Relaxed surfaces of HoScHg (Pnma)

Miller indices refer to the conventional cell with roughly a = 6.5 Å, b = 4.9 Å, c = 8.8 Å. A slab's termination, or an adsorbate's site, needn't be the most stable one. Unless it was free, the lattice is the bulk crystal's, which may come from another functional.

A (101) slab (8 Hg, 8 Ho and 8 Sc atoms), relaxed in PBEsol:
24
Lattice="4.8047 0 0 0 11.0567 0 0 0 24.4677" pbc="T T F"
Ho 3.603 10.678 7.745
Hg 1.201 8.557 7.806
Ho 1.201 5.59 8.027
Sc 3.603 3.015 8.295
Hg 1.201 1.524 8.568
Sc 3.603 7.772 9.205
Sc 1.201 10.127 10.093
Hg 3.603 5.12 10.195
Sc 1.201 3.528 10.649
Ho 3.603 1.193 11.042
Ho 1.201 6.833 11.385
Hg 3.603 9.266 11.576
Hg 1.201 1.791 12.892
Ho 3.603 4.224 13.083
Ho 1.201 9.864 13.425
Sc 3.603 7.529 13.819
Hg 1.201 5.937 14.272
Sc 3.603 0.93 14.375
Sc 1.201 3.285 15.262
Hg 3.603 9.533 15.899
Sc 1.201 8.041 16.173
Ho 3.603 5.466 16.441
Ho 1.201 0.379 16.723
Hg 3.603 2.499 16.662

A (210) slab (16 Hg, 16 Ho and 16 Sc atoms), relaxed in PBEsol:
48
Lattice="8.623 0 0 0 11.842 0 0 0 25.223" pbc="T T F"
Hg 1.111 0.096 7.805
Ho 2.683 2.962 7.815
Hg 3.2 6.017 7.805
Ho 1.629 8.883 7.815
Sc 0.411 5.49 8.286
Sc 3.9 11.411 8.286
Sc 7.93 2.353 8.588
Sc 5.005 8.274 8.588
Ho 5.825 5.037 8.989
Ho 7.109 10.958 8.989
Hg 5.184 1.945 9.149
Hg 7.751 7.866 9.149
Ho 1.723 0.907 10.55
Hg 0.881 3.892 10.547
Ho 2.588 6.828 10.55
Hg 3.431 9.813 10.547
Sc 3.682 3.585 10.985
Sc 0.63 9.506 10.985
Sc 5.007 0.233 11.488
Sc 7.928 6.154 11.488
Ho 6.942 2.961 11.798
Ho 5.992 8.882 11.798
Hg 5.128 5.879 11.939
Hg 7.806 11.8 11.939
Hg 3.495 1.918 13.284
Hg 0.817 7.839 13.284
Ho 1.681 4.837 13.425
Ho 2.631 10.758 13.425
Sc 0.695 1.644 13.735
Sc 3.616 7.565 13.735
Sc 4.941 4.212 14.238
Sc 7.993 10.133 14.238
Ho 6.035 0.97 14.673
Hg 7.742 3.905 14.676
Ho 6.9 6.891 14.673
Hg 5.192 9.826 14.676
Hg 3.439 5.852 16.074
Hg 0.872 11.773 16.074
Ho 2.798 2.761 16.234
Ho 1.514 8.682 16.234
Sc 0.693 5.445 16.635
Sc 3.618 11.366 16.635
Sc 8.212 2.308 16.937
Sc 4.723 8.229 16.937
Hg 5.423 1.78 17.418
Ho 5.94 4.835 17.408
Hg 7.512 7.701 17.418
Ho 6.994 10.756 17.408

A (100) slab (8 Hg, 8 Ho and 8 Sc atoms), relaxed in PBEsol:
24
Lattice="4.8047 0 0 0 8.623 0 0 0 28.9852" pbc="T T F"
Ho 1.201 6.865 7.886
Sc 1.201 3.544 8.776
Hg 3.603 5.286 9.048
Hg 1.201 0.829 9.344
Sc 3.603 8.118 9.927
Ho 3.603 2.731 10.895
Ho 1.201 5.965 11.101
Sc 1.201 0.675 12.19
Hg 3.603 7.729 12.744
Hg 1.201 3.469 12.766
Sc 3.603 4.963 13.396
Ho 3.603 1.651 14.384
Ho 1.201 6.972 14.602
Sc 1.201 3.66 15.589
Hg 1.201 0.894 16.241
Hg 3.603 5.154 16.219
Sc 3.603 7.948 16.795
Ho 3.603 2.658 17.884
Ho 1.201 5.892 18.09
Sc 1.201 0.504 19.058
Hg 3.603 7.794 19.641
Hg 1.201 3.337 19.938
Sc 3.603 5.079 20.209
Ho 3.603 1.758 21.099

A (201) slab (16 Hg, 16 Ho and 16 Sc atoms), relaxed in PBEsol:
48
Lattice="4.8047 0 0 0 18.5827 0 0 0 27.615" pbc="T T F"
Hg 1.201 2.532 7.933
Sc 3.603 4.054 7.951
Sc 1.201 18.31 8.177
Ho 1.201 6.6 8.255
Ho 1.201 14.918 8.535
Hg 1.201 9.585 8.774
Hg 3.603 16.911 9.041
Ho 3.603 11.713 9.362
Ho 3.603 1.391 9.864
Sc 3.603 8.446 9.906
Sc 1.201 3.871 10.333
Hg 3.603 5.588 10.297
Hg 1.201 13.143 10.917
Sc 3.603 14.694 10.895
Ho 1.201 17.062 11.231
Sc 1.201 10.369 11.453
Ho 1.201 6.88 11.743
Hg 1.201 1.446 11.879
Hg 3.603 9.116 12.624
Ho 3.603 3.731 12.716
Sc 3.603 0.288 13.03
Ho 3.603 12.09 13.045
Hg 3.603 16.059 13.402
Sc 1.201 14.443 13.48
Sc 3.603 6.717 14.135
Hg 1.201 5.101 14.213
Sc 1.201 2.289 14.585
Ho 1.201 9.07 14.57
Ho 1.201 17.429 14.899
Hg 1.201 12.044 14.991
Hg 3.603 1.132 15.736
Ho 3.603 14.28 15.872
Sc 3.603 10.791 16.162
Ho 3.603 4.098 16.384
Sc 1.201 6.466 16.719
Hg 3.603 8.017 16.698
Hg 1.201 15.572 17.318
Sc 3.603 17.289 17.282
Sc 1.201 12.714 17.709
Ho 1.201 1.187 17.751
Ho 1.201 9.447 18.253
Hg 1.201 4.249 18.574
Hg 3.603 11.575 18.841
Ho 3.603 6.242 19.08
Sc 3.603 2.85 19.438
Ho 3.603 14.56 19.36
Hg 3.603 0.045 19.682
Sc 1.201 17.106 19.664
